Relaxed structures from a DFT study of the Σ51 (551)[1-10] symmetric tilt grain boundary in bcc Mo

They can include metastable forms and reference structures, such as a clean host or a free molecule. Learned potentials proposed many of the starting structures, and made any amorphous part.

The cleaved cell (Mo114), relaxed in r2SCAN with forces of up to 0.17 eV/Å left:
114
Lattice="4.4559 0 0 -2.2279 15.9106 0 0 0 38.5718" pbc="T T F"
Mo 1.114 8.51 6.862
Mo -1.114 9.982 7.039
Mo 1.114 11.58 7.229
Mo -1.114 13.069 7.459
Mo 1.114 14.64 7.722
Mo 1.114 0.239 7.976
Mo 3.342 1.794 8.225
Mo 1.114 3.34 8.425
Mo 3.342 4.914 8.569
Mo 1.114 6.485 8.66
Mo -1.114 8.014 8.794
Mo 1.114 9.604 9.05
Mo -1.114 11.172 9.305
Mo 1.114 12.753 9.567
Mo -1.114 14.304 9.835
Mo 1.114 15.855 10.096
Mo 1.114 1.485 10.346
Mo 3.342 3.026 10.545
Mo 1.114 4.57 10.71
Mo 3.342 6.12 10.844
Mo 1.114 7.693 11.027
Mo -1.114 9.271 11.239
Mo 1.114 10.858 11.507
Mo -1.114 12.423 11.781
Mo 1.114 13.99 12.054
Mo -1.114 15.537 12.322
Mo 3.342 1.186 12.588
Mo 1.114 2.731 12.806
Mo 3.342 4.289 12.973
Mo 1.114 5.841 13.094
Mo 3.342 7.414 13.232
Mo 1.114 8.978 13.391
Mo -1.114 10.547 13.674
Mo 1.114 12.102 13.959
Mo -1.114 13.629 14.246
Mo 1.114 15.214 14.535
Mo 1.114 0.869 14.831
Mo 3.342 2.419 15.11
Mo 1.114 3.981 15.252
Mo 3.342 5.552 15.316
Mo 1.114 7.114 15.388
Mo -1.114 8.701 15.543
Mo 1.114 10.246 15.756
Mo -1.114 11.638 16.253
Mo 1.114 13.166 16.441
Mo -1.114 14.71 16.598
Mo 3.342 0.594 17.034
Mo 1.114 2.24 17.458
Mo 1.114 5.476 17.546
Mo 3.342 7.059 17.541
Mo 3.342 3.891 17.553
Mo 1.114 8.639 17.587
Mo -1.114 12.605 18.736
Mo 1.114 11.061 18.766
Mo 1.114 14.225 18.752
Mo -1.114 15.784 18.791
Mo -1.114 9.315 19.187
Mo 1.114 7.352 19.661
Mo 3.342 5.833 19.775
Mo 1.114 4.268 19.877
Mo 3.342 2.768 20.008
Mo 1.114 1.411 20.64
Mo 1.114 15.78 20.812
Mo -1.114 14.19 20.938
Mo 1.114 12.633 21.008
Mo -1.114 11.068 21.132
Mo 1.114 9.497 21.363
Mo 3.342 7.914 21.661
Mo 1.114 6.293 21.958
Mo 3.342 4.732 22.159
Mo 1.114 3.22 22.429
Mo 3.342 1.664 22.719
Mo 1.114 0.082 22.981
Mo 1.114 14.433 23.112
Mo -1.114 12.864 23.262
Mo 1.114 11.316 23.414
Mo -1.114 9.762 23.622
Mo 1.114 8.21 23.869
Mo 3.342 6.65 24.124
Mo 1.114 5.098 24.38
Mo 3.342 3.542 24.623
Mo 1.114 1.984 24.881
Mo 3.342 0.421 25.12
Mo -1.114 14.757 25.314
Mo 1.114 13.194 25.494
Mo -1.114 11.642 25.67
Mo 1.114 10.089 25.874
Mo -1.114 8.533 26.093
Mo 1.114 6.974 26.333
Mo 3.342 5.42 26.579
Mo 1.114 3.851 26.814
Mo 3.342 2.288 27.054
Mo 1.114 0.708 27.313
Mo 1.114 15.045 27.533
Mo -1.114 13.482 27.745
Mo 1.114 11.932 27.915
Mo -1.114 10.387 28.11
Mo 1.114 8.839 28.324
Mo 3.342 7.293 28.557
Mo 1.114 5.732 28.794
Mo 3.342 4.178 29.035
Mo 1.114 2.598 29.273
Mo 3.342 1.035 29.515
Mo -1.114 15.366 29.768
Mo 1.114 13.839 29.918
Mo -1.114 12.267 30.046
Mo 1.114 10.69 30.216
Mo -1.114 9.133 30.437
Mo 1.114 7.574 30.674
Mo 3.342 6.06 30.908
Mo 1.114 4.489 31.146
Mo 3.342 2.991 31.352
Mo 1.114 1.402 31.535
Mo 1.114 15.836 31.709

The cleaved cell (Mo114), relaxed in r2SCAN with forces of up to 0.15 eV/Å left:
114
Lattice="4.4559 0 0 -2.2279 15.9106 0 0 0 38.5718" pbc="T T F"
Mo 3.342 0.638 6.938
Mo 1.114 2.103 7.131
Mo 3.342 3.685 7.292
Mo 1.114 5.177 7.472
Mo 3.342 6.756 7.655
Mo 1.114 8.281 7.851
Mo -1.114 9.864 8.056
Mo 1.114 11.438 8.286
Mo -1.114 13.019 8.502
Mo 1.114 14.585 8.693
Mo 1.114 0.198 8.895
Mo 3.342 1.754 9.163
Mo 1.114 3.308 9.399
Mo 3.342 4.882 9.59
Mo 1.114 6.441 9.774
Mo -1.114 8.012 9.955
Mo 1.114 9.572 10.153
Mo -1.114 11.135 10.373
Mo 1.114 12.683 10.621
Mo -1.114 14.231 10.859
Mo 1.114 15.787 11.136
Mo 1.114 1.434 11.398
Mo 3.342 2.99 11.646
Mo 1.114 4.546 11.828
Mo 3.342 6.115 11.989
Mo 1.114 7.688 12.165
Mo -1.114 9.27 12.354
Mo 1.114 10.845 12.569
Mo -1.114 12.41 12.841
Mo 1.114 13.965 13.107
Mo -1.114 15.515 13.374
Mo 3.342 1.159 13.65
Mo 1.114 2.691 13.898
Mo 3.342 4.241 14.064
Mo 1.114 5.791 14.198
Mo 3.342 7.365 14.345
Mo 1.114 8.935 14.503
Mo -1.114 10.51 14.75
Mo 1.114 12.068 15.029
Mo -1.114 13.604 15.309
Mo 1.114 15.186 15.593
Mo 1.114 0.843 15.891
Mo 3.342 2.39 16.182
Mo 1.114 3.954 16.332
Mo 3.342 5.529 16.415
Mo 1.114 7.097 16.49
Mo -1.114 8.695 16.659
Mo 1.114 10.235 16.865
Mo -1.114 11.636 17.335
Mo 1.114 13.163 17.51
Mo -1.114 14.705 17.67
Mo 3.342 0.567 18.097
Mo 1.114 2.206 18.532
Mo 3.342 3.852 18.636
Mo 1.114 5.441 18.635
Mo 3.342 7.016 18.633
Mo 1.114 8.604 18.694
Mo 1.114 11.074 19.818
Mo -1.114 12.604 19.791
Mo 1.114 14.226 19.822
Mo -1.114 15.772 19.873
Mo -1.114 9.328 20.23
Mo 1.114 7.306 20.753
Mo 3.342 5.797 20.869
Mo 1.114 4.237 20.965
Mo 3.342 2.742 21.095
Mo 1.114 1.394 21.735
Mo 1.114 15.759 21.893
Mo -1.114 14.173 22.013
Mo 1.114 12.61 22.073
Mo -1.114 11.045 22.202
Mo 1.114 9.457 22.42
Mo 3.342 7.877 22.741
Mo 1.114 6.25 23.051
Mo 3.342 4.697 23.256
Mo 1.114 3.188 23.527
Mo 3.342 1.639 23.811
Mo 1.114 0.056 24.058
Mo 1.114 14.408 24.186
Mo -1.114 12.836 24.325
Mo 1.114 11.291 24.471
Mo -1.114 9.74 24.669
Mo 1.114 8.197 24.946
Mo 3.342 6.634 25.217
Mo 1.114 5.08 25.48
Mo 3.342 3.527 25.731
Mo 1.114 1.962 25.995
Mo 3.342 0.389 26.202
Mo -1.114 14.717 26.38
Mo 1.114 13.152 26.551
Mo -1.114 11.586 26.718
Mo 1.114 10.031 26.913
Mo -1.114 8.472 27.18
Mo 1.114 6.913 27.441
Mo 3.342 5.352 27.719
Mo 1.114 3.805 27.951
Mo 3.342 2.256 28.191
Mo 1.114 0.693 28.402
Mo 1.114 15.042 28.594
Mo -1.114 13.474 28.772
Mo 1.114 11.918 28.961
Mo -1.114 10.345 29.162
Mo 1.114 8.793 29.407
Mo 3.342 7.234 29.682
Mo 1.114 5.706 29.882
Mo 3.342 4.141 30.07
Mo 1.114 2.554 30.281
Mo 3.342 0.986 30.497
Mo -1.114 15.313 30.706
Mo 1.114 13.79 30.889
Mo -1.114 12.214 31.084
Mo 1.114 10.721 31.262
Mo -1.114 9.144 31.44
Mo 1.114 7.681 31.634
